Relaxed structures from a DFT study of BHCl2 adsorbed on Rh(111)

They can include metastable forms and reference structures, such as a clean host or a free molecule. Learned potentials proposed many of the starting structures, and made any amorphous part.

A slab (BCl2HRh64), relaxed in rev-vdW-DF2 with the first 32 atoms held:
68
Lattice="10.7803 0 0 -5.3901 9.336 0 0 0 22.5" pbc="T T F"
Rh 0 1.556 6
Rh 2.695 1.556 6
Rh 5.39 1.556 6
Rh 8.085 1.556 6
Rh -1.347 3.89 6
Rh 1.347 3.89 6
Rh 4.043 3.89 6
Rh 6.738 3.89 6
Rh -2.695 6.224 6
Rh 0 6.224 6
Rh 2.695 6.224 6
Rh 5.39 6.224 6
Rh -4.043 8.558 6
Rh -1.348 8.558 6
Rh 1.348 8.558 6
Rh 4.043 8.558 6
Rh 1.347 0.778 8.2
Rh 4.043 0.778 8.2
Rh 6.738 0.778 8.2
Rh 9.433 0.778 8.2
Rh 0 3.112 8.2
Rh 2.695 3.112 8.2
Rh 5.39 3.112 8.2
Rh 8.085 3.112 8.2
Rh -1.347 5.446 8.2
Rh 1.347 5.446 8.2
Rh 4.043 5.446 8.2
Rh 6.738 5.446 8.2
Rh -2.695 7.78 8.2
Rh 0 7.78 8.2
Rh 2.695 7.78 8.2
Rh 5.39 7.78 8.2
Rh 2.692 0.001 10.363
Rh 5.4 0 10.377
Rh 8.087 0.009 10.381
Rh 10.761 -0.001 10.382
Rh 1.337 2.335 10.358
Rh 4.045 2.33 10.355
Rh 6.737 2.33 10.368
Rh 9.419 2.327 10.384
Rh -0.008 4.676 10.362
Rh 2.687 4.679 10.357
Rh 5.385 4.672 10.359
Rh 8.081 4.669 10.358
Rh -1.349 7.007 10.36
Rh 1.347 7.019 10.379
Rh 4.033 7.014 10.368
Rh 6.731 7.007 10.358
Rh 0.024 1.577 12.522
Rh 2.684 1.566 12.523
Rh 5.34 1.581 12.519
Rh -1.348 3.909 12.522
Rh 1.341 3.892 12.525
Rh 4.029 3.894 12.522
Rh 6.722 3.914 12.516
Rh -2.701 6.23 12.526
Rh -0.016 6.218 12.528
Rh 2.686 6.189 12.516
Rh 5.395 6.211 12.517
Rh -4.031 8.563 12.524
Rh -1.372 8.561 12.528
Rh 8.076 1.608 12.625
Rh 1.304 8.544 12.63
Rh 4.084 8.536 12.63
B 2.564 9.276 14.164
H 1.359 8.582 14.322
Cl 7.73 1.583 15.07
Cl 3.875 8.27 15.076

A slab (BCl2HRh64), relaxed in rev-vdW-DF2 with the first 32 atoms held:
68
Lattice="10.7803 0 0 -5.3901 9.336 0 0 0 22.5" pbc="T T F"
Rh 0 1.556 6
Rh 2.695 1.556 6
Rh 5.39 1.556 6
Rh 8.085 1.556 6
Rh -1.347 3.89 6
Rh 1.347 3.89 6
Rh 4.043 3.89 6
Rh 6.738 3.89 6
Rh -2.695 6.224 6
Rh 0 6.224 6
Rh 2.695 6.224 6
Rh 5.39 6.224 6
Rh -4.043 8.558 6
Rh -1.348 8.558 6
Rh 1.348 8.558 6
Rh 4.043 8.558 6
Rh 1.347 0.778 8.2
Rh 4.043 0.778 8.2
Rh 6.738 0.778 8.2
Rh 9.433 0.778 8.2
Rh 0 3.112 8.2
Rh 2.695 3.112 8.2
Rh 5.39 3.112 8.2
Rh 8.085 3.112 8.2
Rh -1.347 5.446 8.2
Rh 1.347 5.446 8.2
Rh 4.043 5.446 8.2
Rh 6.738 5.446 8.2
Rh -2.695 7.78 8.2
Rh 0 7.78 8.2
Rh 2.695 7.78 8.2
Rh 5.39 7.78 8.2
Rh 2.696 0.004 10.374
Rh 5.382 0.014 10.373
Rh 8.069 0 10.378
Rh 10.776 0.001 10.366
Rh 1.352 2.33 10.372
Rh 4.04 2.329 10.364
Rh 6.739 2.334 10.35
Rh 9.423 2.335 10.361
Rh -0.008 4.68 10.363
Rh 2.687 4.673 10.365
Rh 5.383 4.667 10.363
Rh 8.078 4.675 10.366
Rh -4.045 7.006 10.363
Rh -1.35 7.015 10.376
Rh 1.336 7.026 10.387
Rh 4.034 7.005 10.362
Rh -0.021 1.564 12.528
Rh 8.082 1.57 12.52
Rh -1.362 3.89 12.529
Rh 1.331 3.896 12.528
Rh 4.032 3.903 12.527
Rh 6.714 3.879 12.527
Rh -2.714 6.21 12.529
Rh -0.011 6.2 12.524
Rh 2.694 6.212 12.528
Rh 5.381 6.224 12.527
Rh -4.077 8.559 12.527
Rh 4.047 8.559 12.525
Rh 2.653 1.585 12.555
Rh 5.367 1.568 12.586
Rh -1.386 8.542 12.619
Rh 1.369 8.547 12.606
H -1.497 8.454 14.246
B 4.75 0.346 14.258
Cl 0.97 8.98 14.999
Cl 3.823 1.388 15.429

A slab (BCl2HRh64), relaxed in rev-vdW-DF2 with the first 32 atoms held:
68
Lattice="10.7803 0 0 -5.3901 9.336 0 0 0 22.5" pbc="T T F"
Rh 0 1.556 6
Rh 2.695 1.556 6
Rh 5.39 1.556 6
Rh 8.085 1.556 6
Rh -1.347 3.89 6
Rh 1.347 3.89 6
Rh 4.043 3.89 6
Rh 6.738 3.89 6
Rh -2.695 6.224 6
Rh 0 6.224 6
Rh 2.695 6.224 6
Rh 5.39 6.224 6
Rh -4.043 8.558 6
Rh -1.348 8.558 6
Rh 1.348 8.558 6
Rh 4.043 8.558 6
Rh 1.347 0.778 8.2
Rh 4.043 0.778 8.2
Rh 6.738 0.778 8.2
Rh 9.433 0.778 8.2
Rh 0 3.112 8.2
Rh 2.695 3.112 8.2
Rh 5.39 3.112 8.2
Rh 8.085 3.112 8.2
Rh -1.347 5.446 8.2
Rh 1.347 5.446 8.2
Rh 4.043 5.446 8.2
Rh 6.738 5.446 8.2
Rh -2.695 7.78 8.2
Rh 0 7.78 8.2
Rh 2.695 7.78 8.2
Rh 5.39 7.78 8.2
Rh 2.694 0.002 10.356
Rh 5.385 0.006 10.377
Rh 8.077 0.005 10.377
Rh 10.768 0.003 10.358
Rh 1.343 2.338 10.356
Rh 4.041 2.336 10.362
Rh 6.727 2.32 10.414
Rh 9.422 2.334 10.368
Rh -0.006 4.677 10.36
Rh 2.69 4.677 10.363
Rh 5.388 4.665 10.36
Rh 8.077 4.665 10.359
Rh -1.349 7.01 10.362
Rh 1.343 7.02 10.383
Rh 4.033 7.011 10.36
Rh 6.731 7.004 10.359
Rh 0.01 1.562 12.514
Rh 2.67 1.563 12.513
Rh -1.349 3.905 12.519
Rh 1.339 3.895 12.525
Rh 4.031 3.907 12.522
Rh 6.728 3.937 12.526
Rh -2.704 6.227 12.525
Rh -0.011 6.217 12.526
Rh 2.692 6.216 12.528
Rh 5.384 6.229 12.524
Rh -1.395 8.541 12.517
Rh 4.072 8.54 12.52
Rh -4.051 8.561 12.522
Rh 5.359 1.584 12.646
Rh 8.111 1.579 12.614
Rh 1.345 8.526 12.632
B 6.665 0.626 14.209
H 1.317 8.595 14.341
Cl 5.11 1.221 15.085
Cl 8.171 1.322 15.077
